Relaxed point defects in La4Y2O6P3Cu3 (Cmc21)

Each is one defect in a periodic cell, named by the atoms that it adds and removes. Nearby atoms may have rearranged, and its site needn't be the most stable one. Unless it was free, the lattice is the bulk crystal's, which may come from another functional.

O in place of one La atom (Cu18La23O37P18Y12, charge -5), loosely relaxed in r2SCAN:
108
Lattice="5.9707 10.3412 0 5.9707 -10.3412 0 0 0 -14.8835" pbc="T T T"
O 5.962 -5.601 -13.884
O 3.884 -2.338 -13.891
O 8.065 -2.33 -13.873
O 2.077 1.11 -13.902
O 9.847 1.103 -13.875
O 5.974 1.266 -13.905
O 3.897 4.577 -13.893
O 8.058 4.567 -13.884
O 5.966 8.183 -13.874
Y 3.981 -4.575 -13.361
La 5.997 -8.035 -13.267
Y 7.972 -4.595 -13.333
Y 2.001 -1.112 -13.337
La 5.964 -1.112 -13.264
Y 9.953 -1.13 -13.345
Y 3.983 2.311 -13.304
Y 7.935 2.308 -13.342
La 5.961 5.755 -13.264
Cu 7.982 4.602 -11.26
P 3.986 -6.87 -11.184
P 7.973 -6.862 -11.218
Cu 5.983 -5.712 -11.246
P 2.004 -3.428 -11.158
P 5.97 -3.432 -11.163
Cu 3.972 -2.292 -11.232
Cu 7.974 -2.286 -11.191
P 0.017 0.016 -11.163
P 3.972 0.013 -11.194
P 7.964 0.027 -11.17
Cu 9.947 1.154 -11.232
P 5.988 3.449 -11.211
Cu 3.985 4.573 -11.158
Cu 5.984 8.073 -11.173
P 9.949 -3.429 -11.142
Cu 2.037 1.179 -11.138
Cu 5.947 1.181 -11.124
La 5.988 -8.019 -8.885
La 3.983 -4.62 -8.91
La 7.998 -4.598 -8.895
La 9.944 -1.112 -8.89
La 8.013 2.352 -8.905
La 5.956 5.71 -8.897
La 2.096 -1.086 -8.837
La 5.886 -1.104 -8.802
O 5.945 8.028 -8.253
O 5.982 -5.709 -8.207
O 3.977 -2.455 -8.229
O 8.001 -2.309 -8.205
O 6.513 0.935 -8.157
O 9.977 1.184 -8.199
O 7.972 4.644 -8.179
O 1.576 0.967 -8.138
O 3.988 4.967 -8.097
O 4.014 -0.031 -7.017
O 5.88 -8.017 -6.352
O 3.906 -4.547 -6.376
O 7.993 -4.52 -6.35
O 9.867 -1.054 -6.433
O 8.151 2.463 -6.372
O 6.043 5.642 -6.364
O 6.111 -1.441 -6.334
O 1.908 -1.318 -6.336
Y 2.268 1.017 -6.096
O 3.865 2.573 -6.094
Y 3.992 -2.13 -5.986
La 5.805 1.114 -6
Y 8.019 -2.304 -5.906
Y 9.959 1.208 -5.923
Y 8.004 4.633 -5.893
Y 3.986 4.706 -5.913
La 5.959 -5.717 -5.816
La 5.92 8.02 -5.847
Cu 3.937 2.365 -3.897
Cu 5.987 -8.047 -3.836
Cu 3.959 -4.546 -3.781
Cu 1.991 -1.121 -3.804
Cu 5.966 -1.138 -3.791
Cu 9.924 -1.108 -3.753
Cu 7.959 2.329 -3.839
Cu 7.957 -4.563 -3.744
P 9.938 -3.43 -3.657
P 7.951 0.026 -3.661
Cu 5.969 5.746 -3.74
P 5.963 -10.324 -3.647
P 3.978 -6.876 -3.615
P 1.983 -3.43 -3.596
P 5.965 -3.421 -3.578
P 3.971 0.02 -3.603
P 5.976 3.465 -3.599
P 7.936 -6.857 -3.526
La 3.966 -2.276 -1.459
La 2.005 1.184 -1.476
La 5.948 1.205 -1.477
La 9.933 1.175 -1.461
La 3.958 4.588 -1.454
La 7.968 4.604 -1.46
La 5.966 -5.713 -1.448
La 7.959 -2.282 -1.444
La 5.976 8.097 -1.44
O 5.951 -8.032 -0.74
O 3.969 -4.572 -0.728
O 7.96 -4.564 -0.711
O 1.985 -1.13 -0.721
O 5.979 -1.126 -0.748
O 9.943 -1.126 -0.734
O 3.979 2.317 -0.693
O 7.96 2.31 -0.724
O 5.969 5.783 -0.746

O in place of one La atom (Cu18La23O37P18Y12, charge -2, atomic moments summing to 0.7 μB), loosely relaxed in r2SCAN:
108
Lattice="5.9707 10.3412 0 5.9707 -10.3412 0 0 0 -14.8835" pbc="T T T"
O 5.971 -5.653 -13.907
O 3.886 -2.372 -13.857
O 8.053 -2.373 -13.857
O 2.099 1.071 -13.893
O 9.841 1.07 -13.892
O 5.971 1.225 -13.873
O 3.896 4.528 -13.889
O 8.044 4.529 -13.89
O 5.97 8.104 -13.888
Y 3.999 -4.644 -13.355
Y 7.945 -4.644 -13.357
Y 1.975 -1.156 -13.354
Y 9.969 -1.156 -13.354
Y 3.971 2.27 -13.355
Y 7.974 2.271 -13.355
La 5.97 -1.173 -13.28
La 5.971 5.711 -13.305
La 5.971 -8.065 -13.246
P 5.968 -3.486 -11.175
Cu 3.966 -2.345 -11.22
Cu 7.982 -2.345 -11.22
Cu 1.98 1.125 -11.154
Cu 5.975 1.112 -11.166
Cu 9.971 1.125 -11.151
P 5.969 3.417 -11.155
P 2.007 3.454 -11.182
P 9.933 3.453 -11.18
Cu 3.983 4.546 -11.24
Cu 7.966 4.545 -11.241
Cu 5.974 8.019 -11.214
P 5.969 10.307 -11.219
Cu 5.975 -5.804 -11.093
P 3.961 -0.007 -11.124
P 7.978 -0.007 -11.127
P 3.985 6.881 -11.128
P 7.954 6.881 -11.134
La 3.883 -4.587 -8.895
La 8.061 -4.587 -8.894
La 1.946 -1.088 -8.857
La 9.996 -1.089 -8.857
La 3.925 2.267 -8.856
La 8.019 2.264 -8.856
La 5.97 5.703 -8.875
La 5.973 -1.274 -8.834
O 5.971 -5.634 -8.225
O 3.881 -2.28 -8.176
O 8.062 -2.28 -8.174
O 5.97 1.085 -8.212
O 4.025 4.569 -8.17
O 7.917 4.568 -8.171
O 5.971 7.996 -8.186
O 2.22 1.01 -8.083
O 9.722 1.008 -8.083
O 5.972 -4.181 -7.794
O 5.971 -1.326 -6.423
O 3.93 2.353 -6.36
O 8.016 2.355 -6.359
O 5.972 5.62 -6.404
O 3.749 -4.596 -6.343
O 8.193 -4.596 -6.342
O 2.042 -1.164 -6.326
O 9.903 -1.166 -6.326
O 5.97 -8.175 -6.132
Y 3.962 -2.363 -5.916
Y 7.979 -2.362 -5.916
Y 1.986 1.129 -5.919
Y 9.955 1.127 -5.919
Y 4.027 4.561 -5.872
Y 7.915 4.562 -5.872
La 5.972 -5.783 -5.815
La 5.973 1.104 -5.843
La 5.973 7.999 -5.803
Cu 5.968 -8.098 -3.877
Cu 3.957 -4.617 -3.793
Cu 7.981 -4.618 -3.794
Cu 2.006 -1.168 -3.794
Cu 5.97 -1.2 -3.768
Cu 9.932 -1.168 -3.793
Cu 3.965 2.275 -3.787
Cu 7.974 2.274 -3.787
P 5.972 -3.478 -3.683
P 3.983 -0.038 -3.673
P 7.961 -0.038 -3.668
P 5.972 3.419 -3.657
Cu 5.97 5.707 -3.708
P 1.998 3.416 -3.622
P 9.946 3.417 -3.623
P 3.98 6.862 -3.621
P 7.964 6.863 -3.614
P 5.972 10.3 -3.599
La 5.965 -5.768 -1.468
La 7.979 -2.337 -1.45
La 1.984 1.12 -1.469
La 5.967 1.147 -1.455
La 9.955 1.124 -1.468
La 3.96 4.56 -1.458
La 7.981 4.556 -1.46
La 5.966 8.051 -1.455
La 3.962 -2.331 -1.449
O 5.973 -1.174 -0.759
O 5.972 5.715 -0.774
O 5.972 -8.067 -0.729
O 3.98 -4.614 -0.732
O 7.958 -4.619 -0.732
O 1.999 -1.179 -0.725
O 9.938 -1.175 -0.725
O 3.986 2.27 -0.734
O 7.952 2.267 -0.734

O in place of one Y atom (Cu18La24O37P18Y11, charge -3), loosely relaxed in r2SCAN:
108
Lattice="5.9707 10.3412 0 5.9707 -10.3412 0 0 0 -14.8835" pbc="T T T"
O 3.931 6.251 -14.312
O 1.727 0.882 -13.923
O 6.336 1.046 -13.926
O 3.874 4.786 -13.9
O 5.933 -5.646 -13.824
O 3.872 -2.391 -13.84
O 7.922 -2.279 -13.832
O 9.893 1.011 -13.826
O 8.116 4.507 -13.823
O 6.015 8.136 -13.827
Y 3.989 -4.615 -13.314
Y 7.873 -4.509 -13.328
Y 1.974 -1.18 -13.33
Y 9.943 -1.248 -13.328
La 5.916 -1.097 -13.252
Y 8.024 2.241 -13.329
La 6.005 -8.079 -13.246
La 6.048 5.726 -13.241
Cu 5.976 -5.76 -11.155
Cu 3.969 -2.333 -11.166
Cu 7.971 -2.314 -11.175
Cu 2.049 1.135 -11.236
Cu 9.95 1.093 -11.186
Cu 5.943 1.174 -11.218
Cu 3.971 4.545 -11.221
Cu 7.997 4.552 -11.157
Cu 5.971 8.027 -11.155
P 5.967 -3.474 -11.087
P 9.96 3.415 -11.054
P 7.973 6.869 -11.07
P 7.956 -6.897 -11.034
P 3.978 -0.04 -11.012
P 7.955 -0.009 -11.04
P 5.992 3.445 -11.035
P 3.971 6.873 -11.042
P 5.985 10.311 -11.049
La 5.993 -8.096 -8.887
La 3.973 -4.623 -8.858
La 7.988 -4.625 -8.881
La 2.016 -1.153 -8.877
La 5.964 -1.179 -8.88
La 9.942 -1.169 -8.872
La 3.978 2.279 -8.93
La 7.964 2.273 -8.882
La 5.964 5.685 -8.874
O 5.967 -5.766 -8.162
O 5.98 1.115 -8.162
O 5.973 8.015 -8.167
O 3.982 -2.341 -8.134
O 7.962 -2.322 -8.144
O 1.994 1.122 -8.14
O 9.957 1.122 -8.142
O 3.981 4.582 -8.14
O 7.971 4.579 -8.132
O 5.98 -8.19 -6.404
O 3.888 -4.572 -6.383
O 8.063 -4.566 -6.397
O 5.972 -1.281 -6.409
O 2.088 -1.12 -6.404
O 9.854 -1.121 -6.386
O 3.894 2.323 -6.448
O 8.058 2.318 -6.402
O 5.969 5.612 -6.398
Y 3.986 -2.315 -5.877
Y 7.949 -2.321 -5.89
Y 2.015 1.135 -5.882
Y 9.956 1.129 -5.89
Y 3.982 4.545 -5.887
Y 7.955 4.561 -5.881
La 5.979 -5.782 -5.812
La 5.949 1.133 -5.804
La 5.979 8.022 -5.816
Cu 3.966 -4.62 -3.802
Cu 7.97 -4.61 -3.773
Cu 9.935 -1.169 -3.752
Cu 7.977 2.266 -3.756
Cu 5.972 5.71 -3.758
Cu 5.98 -8.097 -3.744
P 5.971 -3.464 -3.699
Cu 1.999 -1.166 -3.739
Cu 5.968 -1.18 -3.721
P 3.973 -0.035 -3.688
P 1.999 3.415 -3.708
P 5.987 3.43 -3.706
P 9.953 3.398 -3.708
P 3.975 6.865 -3.659
P 7.969 6.862 -3.688
P 5.975 10.308 -3.65
P 7.964 -0.037 -3.646
Cu 3.977 2.28 -3.627
La 5.927 -5.772 -1.452
La 8.023 4.544 -1.452
La 3.965 4.609 -1.463
La 3.961 -2.345 -1.442
La 7.946 -2.349 -1.402
La 9.961 1.076 -1.421
La 5.967 7.985 -1.394
La 2.013 1.118 -1.35
La 5.979 1.173 -1.346
O 3.981 2.332 -1.029
O 5.93 -8.037 -0.771
O 7.781 -4.638 -0.786
O 2.005 -1.249 -0.765
O 5.915 -1.194 -0.795
O 6.129 5.659 -0.802
O 3.985 -4.611 -0.72
O 9.944 -1.22 -0.7
O 8.067 2.303 -0.749

O in place of one Y atom (Cu18La24O37P18Y11, charge -5), relaxed in r2SCAN:
108
Lattice="5.9707 10.3412 0 5.9707 -10.3412 0 0 0 -14.8835" pbc="T T T"
O 11.875 -0.013 -14.747
O 6.33 1.073 -13.923
O 3.897 4.966 -13.928
O 5.979 -5.566 -13.809
O 3.911 -2.352 -13.795
O 8.047 -2.306 -13.799
O 2.14 1.102 -13.769
O 9.766 1.201 -13.752
O 8.107 4.577 -13.836
O 5.99 7.924 -13.778
Y 1.861 -1.04 -13.416
Y 10.151 -1.038 -13.442
La 6.081 -8.138 -13.315
Y 4.009 -4.568 -13.305
Y 7.978 -4.518 -13.327
Y 7.967 2.341 -13.317
La 5.981 -1.086 -13.245
La 5.968 5.666 -13.249
Cu 2.146 1.181 -11.351
Cu 6.009 -5.721 -11.207
Cu 3.985 -2.298 -11.215
Cu 8.031 -2.273 -11.235
Cu 9.976 1.149 -11.224
Cu 5.982 1.193 -11.187
Cu 3.988 4.555 -11.205
Cu 6.001 8.048 -11.195
P 6.004 -3.429 -11.059
P 0.058 0.005 -11.096
Cu 8.019 4.596 -11.142
P 4.023 -6.878 -11.047
P 7.973 -6.868 -10.983
P 2.025 -3.441 -11.031
P 7.992 0.028 -11.008
P 6.022 3.465 -10.997
P 4.009 6.898 -11.022
P 4.035 -0.018 -10.944
La 6.033 -8.051 -8.903
La 4.007 -4.577 -8.865
La 8.017 -4.586 -8.888
La 2.055 -1.116 -8.892
La 6.004 -1.147 -8.874
La 9.973 -1.129 -8.893
La 3.997 2.308 -8.926
La 8.007 2.313 -8.878
La 5.992 5.734 -8.874
O 5.992 -5.73 -8.152
O 6.001 8.069 -8.161
O 4.013 -2.299 -8.119
O 8.009 -2.279 -8.133
O 2.01 1.155 -8.129
O 6.024 1.158 -8.142
O 9.999 1.16 -8.142
O 4.011 4.623 -8.126
O 8.005 4.622 -8.126
O 3.923 2.365 -6.455
O 6.008 -8.141 -6.41
O 3.913 -4.526 -6.374
O 8.091 -4.522 -6.396
O 6.009 -1.243 -6.397
O 2.114 -1.078 -6.404
O 9.895 -1.073 -6.4
O 8.104 2.371 -6.409
O 6.004 5.66 -6.409
Y 4.009 -2.266 -5.875
Y 7.998 -2.274 -5.888
Y 2.048 1.185 -5.872
Y 9.991 1.175 -5.887
Y 4.014 4.588 -5.875
Y 7.981 4.609 -5.875
La 6.012 -5.745 -5.809
La 5.979 1.191 -5.79
La 6.006 8.062 -5.812
Cu 3.989 -4.568 -3.801
Cu 8.007 -4.564 -3.778
Cu 6.002 -1.129 -3.763
Cu 6.014 -8.033 -3.717
P 4.017 -6.887 -3.684
P 2.023 -3.421 -3.671
P 5.999 -3.414 -3.721
Cu 2.028 -1.113 -3.731
Cu 9.973 -1.112 -3.735
P 0.039 0.033 -3.669
P 4.001 0.009 -3.702
P 8.006 0.022 -3.666
Cu 8.018 2.322 -3.719
P 2.036 3.464 -3.725
P 6.021 3.488 -3.718
Cu 5.996 5.772 -3.7
P 4.007 6.918 -3.665
Cu 4.008 2.323 -3.528
La 5.982 -5.65 -1.442
La 4.019 -2.318 -1.434
La 7.928 -2.298 -1.448
La 6.036 1.195 -1.351
La 3.985 4.633 -1.358
La 8.014 4.616 -1.437
La 10.107 1.108 -1.302
La 5.994 8.187 -1.324
La 2 1.135 -1.249
O 4.043 2.338 -1.114
O 6.044 -7.816 -0.795
O 7.906 -4.545 -0.752
O 2.152 -1.225 -0.763
O 5.947 -1.162 -0.773
O 9.799 -1.235 -0.788
O 8.062 2.379 -0.762
O 6.054 5.746 -0.8
O 3.999 -4.574 -0.71

O in place of one Cu atom (Cu17La24O37P18Y12, charge -1), loosely relaxed in r2SCAN:
108
Lattice="5.9707 10.3412 0 5.9707 -10.3412 0 0 0 -14.8835" pbc="T T T"
O 6.075 -5.558 -13.942
O 3.905 -2.298 -13.863
O 7.976 4.643 -13.91
O 8.077 -2.334 -13.834
O 2.134 1.096 -13.839
O 9.878 1.081 -13.81
O 6.017 1.291 -13.817
O 3.9 4.549 -13.833
O 5.99 8.167 -13.842
Y 4.05 -4.584 -13.377
Y 7.963 -4.589 -13.313
Y 2.009 -1.131 -13.331
Y 9.974 -1.138 -13.314
Y 4.012 2.311 -13.309
Y 8.066 2.399 -13.31
La 5.98 5.757 -13.255
La 6.001 -7.948 -13.212
La 5.992 -1.138 -13.244
O 4.084 -6.675 -12.529
Cu 3.983 -2.299 -11.197
Cu 7.963 -2.341 -11.189
Cu 2.039 1.128 -11.206
Cu 6.005 1.162 -11.208
Cu 3.965 4.588 -11.195
Cu 5.992 8.043 -11.166
P 2.021 -3.453 -11.09
P 5.95 -3.481 -11.111
P 0.027 -0.017 -11.095
P 3.996 0 -11.085
P 7.963 -0.045 -11.064
Cu 9.936 1.056 -11.095
P 2.001 3.43 -11.096
P 5.949 3.44 -11.085
P 3.986 6.897 -11.073
Cu 7.899 4.604 -11.01
P 9.814 3.324 -10.899
La 6.004 -8.056 -8.892
La 4.01 -4.595 -8.899
La 7.941 -4.619 -8.933
La 5.981 -1.182 -8.887
La 9.941 -1.16 -8.858
La 2.026 -1.145 -8.871
La 3.977 2.307 -8.888
La 7.943 2.281 -8.85
La 5.958 5.73 -8.846
O 5.983 -5.755 -8.182
O 7.969 -2.316 -8.154
O 2.012 1.146 -8.15
O 5.977 1.137 -8.169
O 9.959 1.158 -8.158
O 3.976 4.6 -8.153
O 7.963 4.597 -8.151
O 5.986 8.045 -8.167
O 3.993 -2.3 -8.147
O 5.993 -8.152 -6.401
O 8.054 -4.552 -6.401
O 3.901 -4.538 -6.403
O 5.99 -1.26 -6.394
O 2.105 -1.091 -6.389
O 9.86 -1.086 -6.396
O 8.063 2.349 -6.383
O 3.897 2.36 -6.392
O 5.979 5.64 -6.392
Y 4.003 -2.291 -5.886
Y 7.968 -2.31 -5.893
Y 2.008 1.155 -5.886
Y 9.973 1.162 -5.891
Y 3.981 4.604 -5.891
Y 7.978 4.601 -5.891
La 5.981 -5.744 -5.817
La 5.971 1.147 -5.802
La 5.984 8.057 -5.802
Cu 3.985 -4.572 -3.756
Cu 7.991 -4.574 -3.762
Cu 2.023 -1.12 -3.754
Cu 9.951 -1.12 -3.757
Cu 7.994 2.322 -3.753
Cu 5.984 5.748 -3.752
Cu 5.988 -8.041 -3.74
P 3.997 -6.886 -3.656
P 2.016 -3.434 -3.662
P 5.992 -3.425 -3.665
Cu 5.992 -1.142 -3.732
P 0.021 0.022 -3.658
Cu 3.986 2.322 -3.745
P 2.016 3.453 -3.66
P 5.992 3.464 -3.653
P 3.991 6.907 -3.669
P 3.999 0.013 -3.642
P 7.986 0.016 -3.645
La 6.016 -5.701 -1.439
La 3.991 -2.269 -1.429
La 7.995 -2.283 -1.42
La 2.03 1.165 -1.405
La 6.014 1.199 -1.387
La 9.97 1.163 -1.401
La 3.983 4.603 -1.425
La 7.98 4.627 -1.436
La 5.982 8.089 -1.427
O 5.953 5.79 -0.766
O 5.999 -8.024 -0.716
O 4.008 -4.571 -0.739
O 8.026 -4.555 -0.739
O 2.001 -1.13 -0.723
O 5.996 -1.116 -0.744
O 9.97 -1.131 -0.711
O 4.014 2.307 -0.708
O 8.022 2.339 -0.694

O in place of one Cu atom (Cu17La24O37P18Y12, charge -2, atomic moments summing to 0.5 μB), relaxed in r2SCAN:
108
Lattice="5.9707 10.3412 0 5.9707 -10.3412 0 0 0 -14.8835" pbc="T T T"
O 6.068 -5.556 -13.91
O 3.904 -2.303 -13.858
O 9.868 1.043 -13.851
O 7.927 4.656 -13.944
O 5.991 8.176 -13.852
O 8.076 -2.334 -13.837
O 2.134 1.091 -13.839
O 5.987 1.275 -13.836
O 3.898 4.551 -13.837
Y 4.031 -4.632 -13.344
Y 7.96 -4.59 -13.291
Y 2.009 -1.132 -13.326
Y 9.974 -1.135 -13.315
Y 4.002 2.311 -13.305
Y 8.068 2.389 -13.322
La 5.978 5.765 -13.262
La 5.96 -7.929 -13.182
La 5.99 -1.137 -13.237
O 3.964 -6.771 -12.642
Cu 3.989 -2.303 -11.196
Cu 7.983 -2.307 -11.193
Cu 2.034 1.135 -11.2
Cu 6.005 1.169 -11.193
Cu 3.998 4.591 -11.199
Cu 5.996 8.051 -11.17
P 5.979 -3.454 -11.116
P 2.018 -3.442 -11.105
P 0.026 -0.012 -11.101
P 3.998 0.004 -11.083
P 7.982 -0.008 -11.089
Cu 9.954 1.092 -11.068
P 2.031 3.442 -11.112
P 5.989 3.449 -11.1
P 3.993 6.906 -11.084
Cu 7.952 4.608 -11.042
P 9.921 3.398 -10.828
La 5.958 -8.024 -8.918
La 4.016 -4.647 -8.93
La 7.966 -4.608 -8.938
La 5.982 -1.18 -8.887
La 9.947 -1.165 -8.854
La 2.032 -1.142 -8.875
La 3.972 2.306 -8.891
La 8.001 2.302 -8.86
La 5.972 5.735 -8.854
O 6.043 -5.722 -8.18
O 5.954 1.129 -8.161
O 3.991 4.599 -8.152
O 5.993 8.048 -8.163
O 3.998 -2.291 -8.147
O 7.969 -2.309 -8.149
O 2.015 1.144 -8.149
O 9.966 1.079 -8.127
O 7.919 4.623 -8.135
O 5.98 -8.141 -6.393
O 3.91 -4.552 -6.393
O 8.071 -4.541 -6.389
O 5.988 -1.264 -6.385
O 2.105 -1.089 -6.385
O 9.869 -1.117 -6.369
O 3.895 2.362 -6.386
O 8.076 2.356 -6.375
O 5.968 5.649 -6.376
Y 4.001 -2.305 -5.901
Y 7.969 -2.31 -5.887
Y 1.997 1.163 -5.901
Y 9.973 1.152 -5.889
Y 3.982 4.606 -5.891
Y 7.978 4.607 -5.896
La 5.986 -5.742 -5.827
La 5.979 1.149 -5.814
La 5.987 8.05 -5.8
Cu 3.984 -4.575 -3.757
Cu 7.986 -4.577 -3.76
Cu 2.024 -1.12 -3.755
Cu 9.949 -1.122 -3.759
Cu 7.992 2.321 -3.754
Cu 5.982 5.745 -3.753
Cu 5.985 -8.041 -3.739
P 2.015 -3.435 -3.657
P 5.988 -3.429 -3.656
Cu 5.986 -1.146 -3.734
P 0.019 0.021 -3.656
Cu 3.982 2.319 -3.749
P 5.989 3.461 -3.654
P 3.988 6.903 -3.657
P 3.996 -6.886 -3.646
P 3.996 0.012 -3.642
P 7.982 0.014 -3.641
P 2.012 3.452 -3.649
La 6.003 -5.706 -1.422
La 3.986 -2.282 -1.413
La 7.996 -2.291 -1.417
La 2.021 1.163 -1.391
La 5.997 1.191 -1.389
La 9.967 1.161 -1.397
La 3.976 4.61 -1.423
La 7.97 4.627 -1.438
La 5.978 8.083 -1.431
O 5.937 5.794 -0.78
O 5.995 -8.017 -0.706
O 4.003 -4.583 -0.72
O 8.009 -4.563 -0.729
O 2.001 -1.135 -0.723
O 5.994 -1.129 -0.746
O 9.969 -1.147 -0.724
O 4.002 2.316 -0.711
O 8.004 2.332 -0.701

P in place of one La atom (Cu18La23O36P19Y12, charge -2), loosely relaxed in r2SCAN:
108
Lattice="5.9707 10.3412 0 5.9707 -10.3412 0 0 0 -14.8835" pbc="T T T"
O 9.317 0.73 -13.981
O 6.017 -4.998 -13.942
O 8.073 -2.361 -13.861
O 2.409 0.905 -13.874
O 5.957 1.233 -13.852
O 3.928 4.543 -13.865
O 5.993 8.128 -13.863
O 3.899 -2.331 -13.849
O 7.929 4.614 -13.844
Y 3.939 -4.617 -13.384
Y 8.029 -4.557 -13.372
Y 9.951 -1.222 -13.375
Y 7.956 2.333 -13.386
Y 2.008 -1.161 -13.349
La 5.986 -1.159 -13.282
Y 3.998 2.287 -13.349
La 5.942 5.765 -13.285
P 4.928 -7.459 -12.879
Cu 6.003 -5.831 -11.45
Cu 10.054 1.151 -11.419
Cu 1.986 1.146 -11.33
Cu 3.996 -2.336 -11.197
Cu 7.971 -2.315 -11.169
Cu 6.006 1.143 -11.185
Cu 3.987 4.583 -11.174
Cu 7.964 4.591 -11.217
Cu 5.983 8.038 -11.153
P 1.999 -3.444 -11.083
P 2.039 3.442 -11.071
P 5.974 3.437 -11.083
P 9.883 3.498 -11.075
P 3.983 6.897 -11.092
P 5.97 -3.493 -11.008
P 0.036 -0.035 -11.024
P 4.001 -0.008 -11.046
P 8.007 0.031 -11.018
La 6.011 -8.089 -8.887
La 7.964 -4.627 -8.887
La 5.99 -1.187 -8.857
La 2.012 -1.138 -8.881
La 9.967 -1.125 -8.892
La 3.965 2.29 -8.881
La 5.978 5.711 -8.854
La 3.996 -4.584 -8.838
La 7.975 2.272 -8.838
O 5.964 -5.772 -8.172
O 7.985 -2.314 -8.158
O 5.988 1.139 -8.167
O 9.964 1.164 -8.15
O 3.999 4.589 -8.151
O 7.987 4.577 -8.168
O 5.988 8.011 -8.173
O 3.994 -2.316 -8.14
O 2.009 1.139 -8.144
O 5.991 -8.168 -6.45
O 3.897 -4.55 -6.407
O 8.053 -4.564 -6.421
O 5.987 -1.276 -6.397
O 2.104 -1.098 -6.409
O 9.868 -1.087 -6.419
O 3.897 2.335 -6.412
O 8.063 2.336 -6.405
O 5.992 5.613 -6.408
Y 3.988 -2.307 -5.873
Y 7.985 -2.317 -5.901
Y 1.985 1.151 -5.866
Y 9.987 1.153 -5.872
Y 3.981 4.581 -5.888
Y 7.979 4.581 -5.879
La 5.982 -5.786 -5.791
La 5.976 1.139 -5.799
La 5.981 8.049 -5.818
Cu 2.012 -1.137 -3.759
Cu 9.948 -1.137 -3.757
Cu 3.97 2.293 -3.752
Cu 7.984 2.295 -3.752
Cu 5.978 5.729 -3.794
Cu 3.98 -4.598 -3.749
Cu 7.974 -4.601 -3.75
P 2.013 -3.455 -3.702
P 5.98 -3.459 -3.661
Cu 5.984 -1.173 -3.747
P 0.012 0.007 -3.702
P 3.986 -0.013 -3.663
P 7.982 -0.008 -3.651
P 2.009 3.433 -3.689
P 5.98 3.442 -3.706
P 9.949 3.436 -3.69
P 3.978 6.883 -3.726
Cu 5.977 -8.049 -3.602
La 7.992 -2.321 -1.465
La 3.992 4.583 -1.48
La 7.946 4.601 -1.473
La 5.988 8.046 -1.478
La 3.977 -2.306 -1.439
La 5.972 1.16 -1.438
La 5.965 -5.741 -1.306
La 1.999 1.145 -1.323
La 9.942 1.149 -1.324
O 5.985 -8.05 -0.993
O 3.888 -4.591 -0.769
O 8.067 -4.6 -0.785
O 10 -1.253 -0.793
O 1.984 -1.207 -0.758
O 5.988 -1.158 -0.756
O 4.022 2.336 -0.756
O 7.898 2.376 -0.773
O 5.955 5.76 -0.793

P in place of one La atom (Cu18La23O36P19Y12, charge -4), loosely relaxed in r2SCAN:
108
Lattice="5.9707 10.3412 0 5.9707 -10.3412 0 0 0 -14.8835" pbc="T T T"
O 5.973 -4.394 -14.174
O 2.375 0.928 -13.879
O 9.56 0.926 -13.885
O 3.822 -2.301 -13.841
O 8.115 -2.291 -13.844
O 5.97 1.211 -13.818
O 3.973 4.524 -13.83
O 7.973 4.525 -13.827
O 5.972 8.121 -13.845
P 5.972 -6.143 -13.634
Y 3.858 -4.549 -13.332
Y 8.093 -4.541 -13.333
La 5.967 -1.244 -13.253
Y 1.968 -1.129 -13.32
Y 9.975 -1.128 -13.32
Y 3.989 2.265 -13.317
Y 7.952 2.267 -13.315
La 5.973 5.729 -13.243
Cu 5.975 -5.833 -11.4
Cu 9.98 1.15 -11.264
Cu 1.963 1.151 -11.273
Cu 3.978 -2.332 -11.156
Cu 7.967 -2.332 -11.154
Cu 5.971 1.115 -11.171
Cu 7.977 4.548 -11.158
Cu 3.968 4.551 -11.158
Cu 5.973 8.037 -11.161
P 5.969 3.411 -11.057
P 3.979 6.871 -11.095
P 7.963 6.87 -11.09
P 5.969 10.315 -11.069
P 5.97 -3.501 -10.991
P 3.964 -0.018 -11.042
P 7.974 -0.019 -11.048
P 2.025 3.417 -10.896
P 9.917 3.416 -10.896
La 5.974 -8.063 -8.949
La 3.999 -4.661 -8.891
La 7.951 -4.657 -8.888
La 2.004 -1.151 -8.882
La 5.97 -1.199 -8.862
La 9.945 -1.153 -8.879
La 3.944 2.267 -8.864
La 7.997 2.266 -8.862
La 5.973 5.689 -8.851
O 5.972 8.002 -8.174
O 5.974 -5.752 -8.12
O 3.974 -2.322 -8.143
O 7.969 -2.319 -8.142
O 1.999 1.095 -8.123
O 5.969 1.107 -8.146
O 9.943 1.095 -8.122
O 4.009 4.577 -8.12
O 7.934 4.577 -8.12
O 5.97 -8.169 -6.46
O 3.886 -4.566 -6.393
O 8.061 -4.565 -6.391
O 5.97 -1.299 -6.381
O 2.086 -1.126 -6.397
O 9.857 -1.128 -6.396
O 3.882 2.319 -6.383
O 8.063 2.322 -6.383
O 5.971 5.614 -6.375
Y 3.969 -2.331 -5.895
Y 7.969 -2.329 -5.895
Y 1.947 1.136 -5.875
Y 9.991 1.135 -5.874
Y 3.973 4.568 -5.878
Y 7.968 4.571 -5.878
La 5.972 -5.807 -5.794
La 5.974 1.119 -5.809
La 5.973 8.031 -5.812
Cu 3.962 -4.598 -3.76
Cu 7.976 -4.599 -3.76
Cu 2.003 -1.151 -3.75
Cu 9.935 -1.151 -3.751
Cu 3.965 2.278 -3.758
Cu 7.973 2.277 -3.758
Cu 5.969 5.711 -3.781
P 5.972 -3.457 -3.662
Cu 5.969 -1.18 -3.742
P 2.012 3.43 -3.691
P 5.972 3.423 -3.695
P 9.931 3.43 -3.699
P 3.979 6.876 -3.689
P 7.964 6.877 -3.684
P 5.971 10.326 -3.74
P 3.973 -0.025 -3.649
P 7.968 -0.025 -3.643
Cu 5.968 -8.065 -3.525
La 5.968 -5.704 -1.455
La 4.01 4.565 -1.45
La 3.959 -2.327 -1.411
La 7.983 -2.33 -1.415
La 5.966 1.134 -1.407
La 7.931 4.56 -1.448
La 5.964 8.04 -1.442
La 2.003 1.148 -1.322
La 9.935 1.146 -1.325
O 5.968 -8.098 -1.225
O 3.785 -4.576 -0.792
O 8.16 -4.572 -0.79
O 1.944 -1.197 -0.755
O 9.993 -1.195 -0.755
O 5.973 5.752 -0.758
O 5.971 -1.168 -0.736
O 4.038 2.316 -0.728
O 7.897 2.313 -0.728
